Relaxed structures from a DFT study of interstitial O in amorphous Ga-Zn oxide (Ga:Zn = 2:1)

They can include metastable forms and reference structures, such as a clean host or a free molecule. Learned potentials proposed many of the starting structures, and made any amorphous part.

A periodic cell (Ga48O97Zn24), relaxed in r2SCAN:
169
Lattice="12.835 0 0 0 12.835 0 0 0 12.835" pbc="T T T"
Ga 5.012 2.201 0.127
Ga 9.184 8.018 0.072
O 1.082 12.722 0.073
Ga 10.876 3.175 0.313
O 1.406 9.939 0.252
O 9.219 3.739 0.415
O 2.729 4.673 0.392
O 3.924 8.445 0.38
O 6.735 2.55 0.594
O 11.528 12.083 0.572
O 8.988 0.322 0.661
Ga 1.879 1.385 0.7
O 9.409 9.831 0.67
O 10.897 7.222 0.843
Ga 3.251 10.069 0.862
O 5.713 5.953 0.98
O 0.786 6.962 0.992
Ga 0.257 11.167 1.14
O 3.585 1.738 1.178
Ga 4.21 7.006 1.474
Ga 7.584 1.165 1.568
O 8.59 7.052 1.585
O 6.179 0.021 1.659
Zn 1.665 5.413 1.839
O 12.069 9.737 1.912
Zn 10.625 0.378 2.011
O 11.111 2.463 2.023
Ga 6.947 6.625 2.121
Ga 0.153 8.169 2.236
Ga 10.285 9.999 2.308
O 1.07 1.665 2.419
O 0.069 4.721 2.631
Ga 10.193 6.916 2.616
O 5.611 7.883 2.609
O 3.647 10.611 2.598
O 5.025 3.771 2.832
O 1.039 11.609 2.806
Ga 12.673 2.961 2.927
O 3.183 6.262 2.894
O 8.186 2.158 2.97
Zn 3.714 2.311 3.041
O 9.855 11.641 2.971
Zn 5.018 12.072 3.001
Zn 9.62 3.426 3.126
O 1.627 8.634 3.267
Zn 6.803 3.495 3.377
O 11.914 7.27 3.428
O 9.652 8.661 3.424
O 7.319 5.443 3.501
O 10.269 5.253 3.552
Ga 0.574 0.305 3.694
Ga 2.156 10.347 3.694
O 11.593 0.587 3.92
Ga 4.121 4.941 3.883
O 4.438 0.813 3.969
Ga 5.699 9.058 3.994
O 6.163 10.836 4.056
O 2.771 3.658 4.154
Ga 12.157 5.644 4.269
Zn 2.088 7.237 4.501
O 12.643 3.09 4.789
Ga 10.154 12.018 4.752
O 7.098 8.077 4.898
Ga 8.742 8.952 5.004
O 1.023 5.672 5.081
Ga 6.802 6.203 5.088
O 6.641 2.824 5.241
O 9.657 3.103 5.201
O 4.987 5.903 5.23
O 4.341 9.047 5.21
O 1.33 0.555 5.327
Ga 1.411 3.854 5.34
Ga 5.405 1.428 5.391
O 8.67 10.785 5.363
O 2.151 10.617 5.463
Zn 11.235 1.896 5.575
Zn 9.679 5.005 5.56
Ga 6.959 11.392 5.641
O 9.474 0.592 5.834
O 11.465 11.259 5.758
Ga 8.21 2.046 5.873
O 6.805 0.362 6.043
O 11.349 5.788 6.042
O 7.984 5.553 6.332
Ga 3.948 10.536 6.293
Ga 2.851 0.702 6.355
O 2.53 7.311 6.401
Zn 4.439 7.497 6.38
O 4.233 12.352 6.38
O 4.039 2.15 6.463
O 9.565 8.406 6.508
Zn 0.114 12.303 6.545
O 12.616 8.568 6.65
Zn 11.036 9.686 6.762
Zn 1.479 9.32 6.924
O 1.876 3.936 7.118
O 5.972 10.613 7.067
O 11.839 0.976 7.259
Ga 12.033 6.966 7.288
Ga 2.026 5.805 7.371
Zn 9.949 12.804 7.602
O 8.074 2.857 7.697
Ga 7.484 4.645 7.907
Zn 9.03 7.276 7.901
O 5.57 7.541 7.904
O 3.052 10.107 7.868
Zn 5.734 12.48 7.921
O 1.964 0.579 7.998
Zn 4.69 3.042 8.031
O 0.493 11.086 8.06
O 5.681 4.633 8.301
O 0.554 6.299 8.373
Zn 6.028 9.308 8.522
O 10.386 11.006 8.492
Zn 1.75 2.524 8.552
O 10.856 7.508 8.614
O 7.85 12.565 8.648
Ga 2.28 11.636 8.703
O 5.862 1.544 8.816
O 3.091 5.986 8.892
O 8.21 5.973 8.966
Ga 4.916 6.195 8.974
Ga 11.772 1.382 9.054
Ga 7.802 1.597 9.085
O 9.952 1.254 9.191
O 4.146 12.291 9.334
Ga 12.047 11.048 9.383
O 0.024 2.75 9.523
Ga 8.767 11.194 9.524
O 7.75 9.676 9.581
O 3.357 2.619 9.725
Ga 4.487 1.141 10.037
Ga 1.439 6.466 10.053
O 12.275 12.72 10.204
Ga 11.306 7.895 10.315
O 5.166 9.449 10.42
O 2.003 10.989 10.434
O 12.259 9.578 10.528
O 1.544 4.724 10.701
O 5.162 6.579 10.743
O 2.156 8.066 10.675
Zn 8.036 6.54 10.796
Zn 3.963 10.967 10.769
O 8.075 2.087 10.864
O 12.601 6.819 11.053
O 9.563 11.822 11.086
Zn 9.633 0.967 11.174
Ga 0.197 3.504 11.188
O 9.778 7.55 11.211
Ga 1.212 9.542 11.224
Ga 6.841 9.457 11.24
Zn 4 8.03 11.29
Ga 2.897 3.715 11.444
O 7.183 4.948 11.543
O 5.093 0.868 11.709
O 4.693 3.657 11.827
O 11.379 1.848 11.914
Ga 12.32 0.222 12.027
O 1.541 2.509 12.093
Ga 7.833 3.387 12.148
Ga 5.446 5.36 12.1
O 7.424 7.974 12.089
O 7.127 11.009 12.191
O 12.061 4.44 12.475
O 4.016 11.281 12.633
Ga 8.846 11.431 12.745
O 3.418 5.91 12.776
Ga 12.239 6.322 12.793
Zn 5.684 12.138 12.789

A periodic cell (Ga48O97Zn24), relaxed in HSE06:
169
Lattice="12.835 0 0 0 12.835 0 0 0 12.835" pbc="T T T"
Ga 5.01 2.196 0.122
Ga 9.185 8.025 0.07
O 1.084 12.737 0.074
O 1.405 9.953 0.241
Ga 10.881 3.174 0.305
O 9.228 3.736 0.383
O 2.723 4.703 0.382
O 3.912 8.443 0.394
O 6.736 2.535 0.574
O 11.542 12.089 0.573
O 8.98 0.306 0.691
Ga 1.879 1.394 0.703
O 9.412 9.835 0.67
O 10.885 7.207 0.839
Ga 3.248 10.071 0.855
O 5.722 5.973 0.973
O 0.765 6.962 0.993
Ga 0.256 11.167 1.138
O 3.582 1.753 1.175
Ga 4.216 7.007 1.478
Ga 7.578 1.165 1.569
O 8.586 7.073 1.588
O 6.172 0.026 1.659
Zn 1.661 5.427 1.842
O 12.064 9.733 1.897
Zn 10.623 0.367 2.014
O 11.116 2.477 2.017
Ga 6.949 6.632 2.12
Ga 0.144 8.171 2.233
Ga 10.286 9.994 2.307
O 1.067 1.665 2.418
O 0.073 4.715 2.639
Ga 10.186 6.917 2.611
O 5.615 7.883 2.616
O 3.622 10.627 2.586
O 5.028 3.784 2.837
O 1.019 11.608 2.807
Ga 12.674 2.959 2.93
O 3.189 6.264 2.896
O 8.181 2.177 2.95
Zn 3.726 2.32 3.041
O 9.869 11.629 2.984
Zn 5.016 12.072 3.005
Zn 9.634 3.418 3.128
O 1.611 8.634 3.266
Zn 6.802 3.503 3.386
O 11.904 7.273 3.417
O 9.655 8.662 3.426
O 7.322 5.45 3.495
O 10.27 5.259 3.552
Ga 0.569 0.308 3.693
Ga 2.141 10.346 3.679
O 11.594 0.594 3.915
Ga 4.124 4.947 3.886
O 4.446 0.821 3.969
Ga 5.708 9.05 4.003
O 6.155 10.829 4.06
O 2.784 3.667 4.171
Ga 12.15 5.655 4.259
Zn 2.085 7.236 4.498
O 12.665 3.072 4.787
Ga 10.136 12.012 4.761
O 7.109 8.073 4.894
Ga 8.747 8.952 5.003
O 1.009 5.676 5.063
Ga 6.814 6.203 5.082
O 6.65 2.8 5.237
O 9.663 3.097 5.203
O 5.003 5.902 5.224
O 4.361 9.042 5.223
O 1.335 0.523 5.322
Ga 1.41 3.872 5.333
Ga 5.406 1.418 5.395
O 2.157 10.589 5.448
O 8.653 10.781 5.355
Zn 11.242 1.891 5.571
Zn 9.69 4.999 5.559
Ga 6.946 11.383 5.646
O 9.461 0.59 5.834
O 11.449 11.264 5.761
Ga 8.217 2.05 5.878
O 11.354 5.793 6.04
O 6.789 0.346 6.055
O 7.986 5.543 6.325
Ga 3.939 10.529 6.287
Ga 2.849 0.697 6.352
O 2.538 7.285 6.394
Zn 4.445 7.485 6.38
O 4.22 12.34 6.364
O 4.047 2.131 6.474
O 9.561 8.415 6.509
Zn 0.098 12.309 6.548
O 12.615 8.563 6.667
Zn 11.039 9.684 6.76
Zn 1.473 9.328 6.916
O 1.878 3.946 7.108
O 5.967 10.616 7.076
O 11.833 0.981 7.264
Ga 12.041 6.958 7.291
Ga 2.038 5.802 7.384
Zn 9.934 12.819 7.615
O 8.065 2.857 7.699
Ga 7.487 4.649 7.904
Zn 9.047 7.275 7.906
O 5.563 7.538 7.916
O 3.042 10.117 7.86
Zn 5.713 12.486 7.904
O 1.966 0.581 7.992
Zn 4.702 3.035 8.04
O 0.486 11.096 8.063
O 5.686 4.636 8.297
O 0.563 6.3 8.375
Zn 6.023 9.307 8.529
O 10.388 11.015 8.507
Zn 1.756 2.529 8.55
O 10.867 7.494 8.617
O 7.881 12.579 8.644
Ga 2.274 11.64 8.698
O 5.86 1.533 8.825
O 3.096 5.99 8.897
O 8.219 5.966 8.96
Ga 4.92 6.191 8.981
Ga 11.78 1.384 9.056
Ga 7.792 1.598 9.085
O 9.967 1.28 9.191
O 4.137 12.296 9.33
Ga 12.048 11.052 9.387
O 0.03 2.747 9.531
Ga 8.771 11.203 9.53
O 7.744 9.698 9.588
O 3.361 2.615 9.729
Ga 4.481 1.136 10.038
Ga 1.442 6.469 10.055
O 12.268 12.721 10.21
Ga 11.312 7.893 10.314
O 5.168 9.441 10.428
O 1.998 10.984 10.421
O 12.263 9.575 10.52
O 1.551 4.727 10.698
O 5.151 6.563 10.749
O 2.153 8.065 10.683
Zn 8.057 6.522 10.802
Zn 3.958 10.959 10.754
O 8.074 2.084 10.855
O 12.602 6.819 11.054
O 9.546 11.834 11.095
Zn 9.642 0.975 11.154
Ga 0.206 3.516 11.184
O 9.791 7.549 11.217
Ga 1.211 9.543 11.218
Ga 6.841 9.461 11.242
Zn 4 8.02 11.304
Ga 2.895 3.719 11.453
O 7.181 4.938 11.544
O 5.078 0.866 11.709
O 4.683 3.66 11.842
O 11.378 1.84 11.92
Ga 12.326 0.227 12.03
O 1.539 2.524 12.103
Ga 7.833 3.379 12.14
Ga 5.451 5.356 12.106
O 7.441 7.979 12.072
O 7.125 11.001 12.204
O 12.059 4.441 12.463
O 4.026 11.26 12.619
O 3.428 5.9 12.797
Ga 12.229 6.322 12.788
Ga 8.837 11.433 12.751
Zn 5.68 12.135 12.793

A periodic cell (Ga48O97Zn24, charge -1, net moment 1 μB), relaxed in r2SCAN:
169
Lattice="12.835 0 0 0 12.835 0 0 0 12.835" pbc="T T T"
Ga 4.919 2.253 0.031
Ga 9.154 8.023 0.056
Ga 10.816 3.167 0.249
O 1.415 9.917 0.254
O 1.242 12.705 0.289
O 4.071 8.618 0.409
O 6.669 2.508 0.542
O 9.158 3.744 0.461
O 11.821 12.376 0.586
O 8.963 0.267 0.666
O 9.366 9.844 0.656
Ga 1.832 1.859 0.783
O 10.87 7.217 0.83
Ga 3.254 10.165 0.847
O 1.971 3.806 0.874
O 5.702 5.966 0.949
O 0.759 6.867 1.022
O 3.609 1.613 1.143
Ga 0.303 11.153 1.166
Ga 4.187 7.063 1.401
Ga 7.539 1.147 1.536
O 8.555 7.075 1.575
O 6.229 12.738 1.619
O 12.034 9.722 1.796
Zn 10.623 0.43 1.97
O 11.057 2.479 1.993
Zn 1.587 5.341 2.023
Ga 6.919 6.615 2.111
Ga 0.127 8.154 2.199
Ga 10.267 9.998 2.283
O 0.987 1.688 2.478
Ga 10.153 6.935 2.605
O 5.588 7.854 2.626
O 3.59 10.675 2.598
O 12.715 4.746 2.703
O 5.004 3.796 2.785
O 3.162 6.273 2.835
O 8.144 2.156 2.926
O 0.929 11.549 2.893
O 9.933 11.658 2.935
Zn 3.718 2.322 2.984
Ga 12.578 2.971 2.973
Zn 9.557 3.471 3.049
Zn 5.011 12.069 2.963
O 1.589 8.634 3.251
Zn 6.768 3.484 3.357
O 11.869 7.316 3.423
O 9.623 8.683 3.406
O 7.287 5.431 3.485
O 10.171 5.305 3.566
Ga 0.536 0.306 3.7
Ga 2.128 10.341 3.708
Ga 4.104 4.968 3.836
O 11.558 0.62 3.943
O 4.484 0.834 3.893
Ga 5.7 9.044 3.99
O 6.152 10.821 4.03
O 2.738 3.695 4.092
Ga 12.091 5.69 4.285
Zn 2.044 7.26 4.507
Ga 10.196 12.055 4.729
O 12.637 3.08 4.836
O 7.104 8.076 4.893
O 0.984 5.696 5.041
Ga 8.743 8.968 5.004
O 9.639 3.106 5.148
Ga 6.787 6.203 5.072
O 6.639 2.829 5.224
O 4.969 5.905 5.198
O 4.322 9.038 5.185
O 1.331 0.529 5.31
Ga 5.409 1.419 5.346
Ga 1.401 3.882 5.314
O 8.678 10.806 5.313
Zn 9.646 4.995 5.542
O 2.14 10.582 5.479
Zn 11.213 1.917 5.598
Ga 6.96 11.388 5.604
O 9.474 0.598 5.832
O 11.462 11.292 5.795
Ga 8.209 2.046 5.85
O 6.811 0.355 5.988
O 11.311 5.8 6.057
Ga 2.852 0.696 6.331
O 7.968 5.566 6.318
Zn 4.415 7.485 6.347
Ga 3.942 10.526 6.281
O 4.233 12.341 6.327
O 4.026 2.146 6.364
O 2.509 7.291 6.406
O 9.56 8.443 6.518
Zn 0.132 12.342 6.595
O 12.612 8.547 6.652
Zn 11.055 9.706 6.794
Zn 1.461 9.322 6.945
O 5.969 10.596 7.033
O 1.882 3.955 7.084
O 11.832 1.005 7.271
Ga 12.028 6.955 7.311
Ga 2.031 5.794 7.4
Zn 9.954 12.775 7.592
O 8.104 2.858 7.672
O 1.916 0.523 7.941
Ga 7.485 4.633 7.884
Zn 9.031 7.28 7.886
O 5.546 7.528 7.861
O 3.054 10.089 7.866
Zn 5.759 12.461 7.882
Zn 4.681 3.026 7.957
O 0.474 11.055 8.079
O 5.678 4.63 8.229
O 0.539 6.259 8.403
Zn 1.757 2.513 8.545
Zn 5.963 9.293 8.509
O 10.403 10.989 8.52
O 10.854 7.524 8.624
O 7.884 12.514 8.592
O 5.921 1.485 8.729
Ga 2.28 11.624 8.691
O 3.073 5.997 8.929
O 8.23 5.958 8.94
Ga 4.911 6.173 8.941
Ga 11.745 1.452 9.057
Ga 7.829 1.565 9.053
O 9.93 1.226 9.169
O 4.149 12.247 9.294
O 3.444 2.541 9.425
O 12.834 2.864 9.447
Ga 12.055 11.106 9.434
Ga 8.745 11.136 9.498
O 7.695 9.638 9.563
Ga 4.482 1.135 9.926
Ga 1.422 6.481 10.076
O 12.31 12.802 10.204
Ga 11.293 7.931 10.327
O 5.096 9.408 10.406
O 1.969 11.022 10.438
O 12.243 9.61 10.558
O 5.301 6.612 10.662
O 2.143 8.094 10.652
Zn 3.946 10.935 10.744
O 8.059 2.038 10.847
Zn 8.007 6.541 10.757
O 1.587 4.797 10.936
Ga 0.247 3.545 11.145
O 12.588 6.857 11.07
O 9.481 11.743 11.09
Zn 9.607 0.872 11.166
O 9.754 7.572 11.196
Ga 6.763 9.417 11.22
Ga 1.201 9.556 11.222
Zn 3.959 7.908 11.374
O 7.199 4.889 11.486
O 5.118 0.946 11.603
O 11.156 1.816 11.878
Ga 12.605 0.549 11.966
O 0.959 2.046 11.97
O 4.481 3.817 11.982
Ga 5.516 5.411 12.048
Ga 7.824 3.33 12.138
O 7.402 7.957 12.074
O 6.994 10.978 12.174
Ga 2.817 4.584 12.3
O 11.981 4.441 12.387
O 3.467 6.228 12.637
O 3.894 11.427 12.582
Ga 8.693 11.406 12.732
Zn 5.599 12.225 12.721
Ga 12.203 6.286 12.791

A periodic cell (Ga48O97Zn24, charge -1, net moment 1 μB), relaxed in HSE06:
169
Lattice="12.835 0 0 0 12.835 0 0 0 12.835" pbc="T T T"
Ga 4.917 2.253 0.022
Ga 9.153 8.028 0.057
Ga 10.815 3.172 0.245
O 1.414 9.932 0.244
O 1.239 12.712 0.292
O 9.162 3.749 0.43
O 4.055 8.611 0.426
O 6.669 2.498 0.52
O 11.852 12.386 0.588
O 8.956 0.256 0.688
O 9.369 9.847 0.656
Ga 1.826 1.899 0.792
O 10.855 7.202 0.832
Ga 3.257 10.17 0.839
O 1.96 3.827 0.865
O 5.705 5.978 0.946
O 0.734 6.869 1.026
O 3.599 1.642 1.136
Ga 0.291 11.137 1.167
Ga 4.187 7.061 1.41
Ga 7.534 1.15 1.532
O 8.549 7.093 1.579
O 6.22 12.751 1.618
O 12.025 9.713 1.792
Zn 10.625 0.425 1.967
O 11.058 2.493 1.989
Zn 1.577 5.353 2.02
Ga 6.918 6.62 2.111
Ga 0.116 8.151 2.205
Ga 10.26 9.994 2.286
O 0.978 1.693 2.474
Ga 10.144 6.934 2.604
O 5.591 7.852 2.632
O 3.571 10.684 2.588
O 12.716 4.742 2.721
O 5.004 3.805 2.793
O 3.163 6.274 2.841
O 8.137 2.175 2.905
O 0.917 11.548 2.887
O 9.949 11.65 2.945
Zn 3.733 2.326 2.988
Ga 12.573 2.97 2.979
Zn 5.012 12.066 2.965
Zn 9.567 3.465 3.057
O 1.572 8.634 3.253
Zn 6.766 3.492 3.366
O 11.855 7.318 3.421
O 9.622 8.682 3.409
O 7.29 5.438 3.481
O 10.169 5.31 3.569
Ga 0.532 0.307 3.692
Ga 2.116 10.34 3.693
Ga 4.103 4.971 3.841
O 11.56 0.625 3.937
O 4.49 0.835 3.895
Ga 5.706 9.036 3.996
O 6.148 10.811 4.032
O 2.747 3.7 4.108
Ga 12.083 5.701 4.284
Zn 2.043 7.258 4.506
Ga 10.185 12.054 4.733
O 12.653 3.065 4.836
O 7.112 8.072 4.891
O 0.972 5.7 5.033
Ga 8.745 8.969 5.004
Ga 6.795 6.203 5.066
O 6.646 2.803 5.219
O 9.642 3.103 5.153
O 4.981 5.904 5.191
O 4.341 9.032 5.197
O 1.337 0.501 5.299
Ga 5.412 1.406 5.349
Ga 1.397 3.898 5.308
O 8.665 10.803 5.304
Zn 9.651 4.992 5.545
O 2.147 10.557 5.462
Zn 11.217 1.913 5.596
Ga 6.95 11.377 5.606
O 9.464 0.598 5.83
O 11.45 11.298 5.796
Ga 8.215 2.051 5.856
O 6.798 0.338 5.999
O 11.313 5.805 6.06
Ga 2.852 0.686 6.321
O 7.965 5.555 6.312
Zn 4.419 7.473 6.348
Ga 3.934 10.517 6.276
O 4.224 12.326 6.311
O 4.033 2.125 6.371
O 2.515 7.27 6.402
O 9.556 8.452 6.519
Zn 0.121 12.349 6.596
O 12.607 8.546 6.669
Zn 11.054 9.709 6.793
Zn 1.453 9.334 6.938
O 5.968 10.597 7.04
O 1.88 3.965 7.075
O 11.828 1.01 7.275
Ga 12.031 6.952 7.316
Ga 2.034 5.793 7.409
Zn 9.943 12.79 7.602
O 8.092 2.86 7.673
O 1.921 0.522 7.929
Ga 7.482 4.639 7.883
Zn 9.044 7.285 7.895
O 5.536 7.521 7.874
O 3.045 10.098 7.857
Zn 5.742 12.463 7.866
Zn 4.69 3.017 7.963
O 0.47 11.067 8.081
O 5.679 4.631 8.231
O 0.543 6.262 8.405
Zn 1.764 2.516 8.535
Zn 5.964 9.288 8.514
O 10.407 11 8.533
O 10.861 7.516 8.631
O 7.913 12.528 8.592
O 5.919 1.472 8.733
Ga 2.278 11.628 8.685
O 3.071 5.996 8.932
O 8.236 5.953 8.935
Ga 4.907 6.168 8.95
Ga 7.82 1.567 9.049
Ga 11.752 1.457 9.057
O 9.943 1.255 9.166
O 4.142 12.249 9.288
O 3.448 2.531 9.423
Ga 12.059 11.112 9.436
O 0.008 2.858 9.458
Ga 8.752 11.146 9.504
O 7.699 9.656 9.567
Ga 4.48 1.127 9.925
Ga 1.423 6.483 10.078
O 12.308 12.807 10.207
Ga 11.299 7.933 10.329
O 5.106 9.4 10.411
O 1.966 11.017 10.425
O 12.247 9.611 10.55
O 5.277 6.595 10.672
O 2.138 8.091 10.661
Zn 3.944 10.928 10.73
O 8.054 2.041 10.834
Zn 8.036 6.523 10.764
O 1.589 4.801 10.94
Zn 9.607 0.884 11.144
Ga 0.252 3.55 11.149
O 12.588 6.859 11.072
O 9.475 11.756 11.095
O 9.769 7.57 11.205
Ga 6.771 9.422 11.218
Ga 1.202 9.559 11.216
Zn 3.957 7.904 11.39
O 7.198 4.887 11.488
O 5.103 0.945 11.602
O 11.147 1.815 11.885
Ga 12.59 0.56 11.965
O 0.942 2.051 11.99
O 4.479 3.824 11.992
Ga 7.822 3.326 12.128
Ga 5.521 5.409 12.054
O 7.418 7.96 12.056
O 7.007 10.974 12.178
Ga 2.821 4.594 12.299
O 11.978 4.443 12.38
O 3.916 11.402 12.569
O 3.459 6.228 12.658
Ga 8.697 11.41 12.735
Zn 5.604 12.22 12.721
Ga 12.191 6.288 12.786

A periodic cell (Ga48O97Zn24, charge -2), relaxed in r2SCAN:
169
Lattice="12.835 0 0 0 12.835 0 0 0 12.835" pbc="T T T"
Ga 4.92 2.225 0.036
Ga 9.158 8.025 0.057
O 1.403 9.953 0.25
Ga 10.823 3.163 0.257
O 1.219 12.76 0.318
O 4.004 8.585 0.424
O 9.163 3.741 0.473
O 11.605 12.213 0.486
O 8.933 0.289 0.637
O 6.665 2.513 0.552
Ga 1.825 1.7 0.749
O 9.377 9.834 0.66
O 10.868 7.212 0.825
Ga 3.235 10.177 0.832
O 1.972 3.753 0.895
O 5.704 5.962 0.96
O 0.765 6.863 1.019
O 3.62 1.592 1.147
Ga 0.281 11.269 1.116
Ga 4.173 7.042 1.406
Ga 7.535 1.148 1.543
O 8.557 7.083 1.582
O 6.223 12.745 1.635
O 12.066 9.735 1.8
Zn 10.632 0.384 1.895
O 11.076 2.462 1.995
Zn 1.589 5.313 1.998
Ga 6.918 6.626 2.112
Ga 0.142 8.171 2.186
Ga 10.309 10.016 2.271
O 1.041 1.699 2.533
Ga 10.162 6.949 2.606
O 5.584 7.862 2.623
O 3.565 10.695 2.586
O 12.716 4.743 2.703
O 4.992 3.79 2.799
O 3.155 6.259 2.839
O 8.14 2.163 2.931
O 0.888 11.556 2.903
O 9.914 11.663 2.936
Zn 3.663 2.333 2.965
Ga 12.606 2.964 2.966
Zn 9.576 3.456 3.048
Zn 4.977 12.087 2.954
Zn 6.764 3.49 3.348
O 1.6 8.63 3.251
O 11.883 7.315 3.411
O 9.644 8.699 3.403
O 7.283 5.437 3.486
O 10.172 5.31 3.563
Ga 0.537 0.314 3.715
Ga 2.096 10.355 3.686
O 4.459 0.853 3.893
Ga 4.102 4.964 3.85
O 11.557 0.622 3.962
Ga 5.7 9.052 3.985
O 6.131 10.834 4.027
O 2.739 3.701 4.126
Ga 12.091 5.69 4.278
Zn 2.039 7.258 4.506
Ga 10.205 12.075 4.716
O 12.629 3.094 4.839
O 7.112 8.085 4.882
Ga 8.753 8.983 4.994
O 9.639 3.113 5.149
O 0.976 5.702 5.052
Ga 6.79 6.214 5.071
O 6.637 2.841 5.225
O 4.973 5.912 5.202
O 4.33 9.036 5.19
O 1.325 0.53 5.335
Ga 5.401 1.436 5.332
Ga 1.39 3.889 5.331
O 8.671 10.816 5.31
Zn 9.644 5.003 5.535
O 2.137 10.576 5.464
Zn 11.217 1.919 5.601
Ga 6.954 11.395 5.595
O 9.467 0.606 5.834
Ga 8.207 2.053 5.848
O 11.451 11.299 5.8
O 6.799 0.364 5.978
O 11.307 5.81 6.055
Ga 2.851 0.703 6.344
O 7.969 5.576 6.32
Ga 3.933 10.529 6.268
O 4.227 12.341 6.325
O 4.03 2.148 6.376
O 2.51 7.287 6.407
Zn 4.413 7.487 6.351
O 9.551 8.451 6.52
Zn 0.121 12.345 6.602
O 12.603 8.556 6.653
Zn 11.043 9.718 6.809
Zn 1.448 9.34 6.94
O 5.971 10.601 7.029
O 1.877 3.96 7.1
O 11.828 1.008 7.286
Ga 12.027 6.96 7.311
Ga 2.031 5.799 7.41
Zn 9.967 12.783 7.589
O 8.106 2.867 7.673
Ga 7.486 4.64 7.885
Zn 9.024 7.296 7.899
O 5.553 7.525 7.859
O 3.049 10.092 7.854
Zn 5.761 12.469 7.874
O 1.924 0.53 7.958
Zn 4.69 3.023 7.968
O 0.471 11.063 8.084
O 5.679 4.634 8.23
O 0.542 6.275 8.41
Zn 5.974 9.295 8.499
O 10.41 10.988 8.509
Zn 1.753 2.515 8.575
O 10.851 7.523 8.625
O 7.884 12.518 8.584
O 5.932 1.491 8.736
Ga 2.281 11.626 8.693
O 3.077 5.999 8.937
O 8.221 5.966 8.948
Ga 4.914 6.178 8.947
Ga 11.754 1.441 9.085
Ga 7.845 1.569 9.059
O 9.929 1.231 9.171
O 4.163 12.247 9.284
O 3.454 2.535 9.43
O 12.818 2.884 9.431
Ga 12.053 11.121 9.449
O 7.717 9.63 9.545
Ga 8.75 11.141 9.486
Ga 4.494 1.129 9.935
Ga 1.423 6.478 10.094
O 12.311 12.804 10.223
Ga 11.293 7.936 10.329
O 5.123 9.393 10.391
O 1.992 11.006 10.428
O 12.252 9.607 10.547
O 5.309 6.609 10.668
O 2.146 8.089 10.671
Zn 3.966 10.928 10.728
O 8.073 2.054 10.85
Zn 7.976 6.539 10.77
O 1.579 4.794 10.945
O 12.583 6.859 11.072
O 9.514 11.75 11.056
Zn 9.623 0.881 11.181
Ga 0.241 3.526 11.152
O 9.748 7.577 11.19
Ga 6.788 9.428 11.21
Ga 1.207 9.563 11.235
Zn 3.969 7.91 11.381
O 7.179 4.889 11.508
O 5.146 0.927 11.603
O 11.171 1.816 11.891
O 0.968 2.046 11.934
Ga 12.599 0.492 12.049
O 4.476 3.781 11.974
Ga 5.476 5.396 12.061
O 7.401 7.963 12.08
O 7.069 10.986 12.146
Ga 7.821 3.332 12.153
Ga 2.801 4.524 12.315
O 11.973 4.445 12.387
O 3.493 6.168 12.629
O 4.013 11.34 12.566
Ga 8.777 11.409 12.715
Zn 5.666 12.206 12.721
Ga 12.206 6.282 12.793
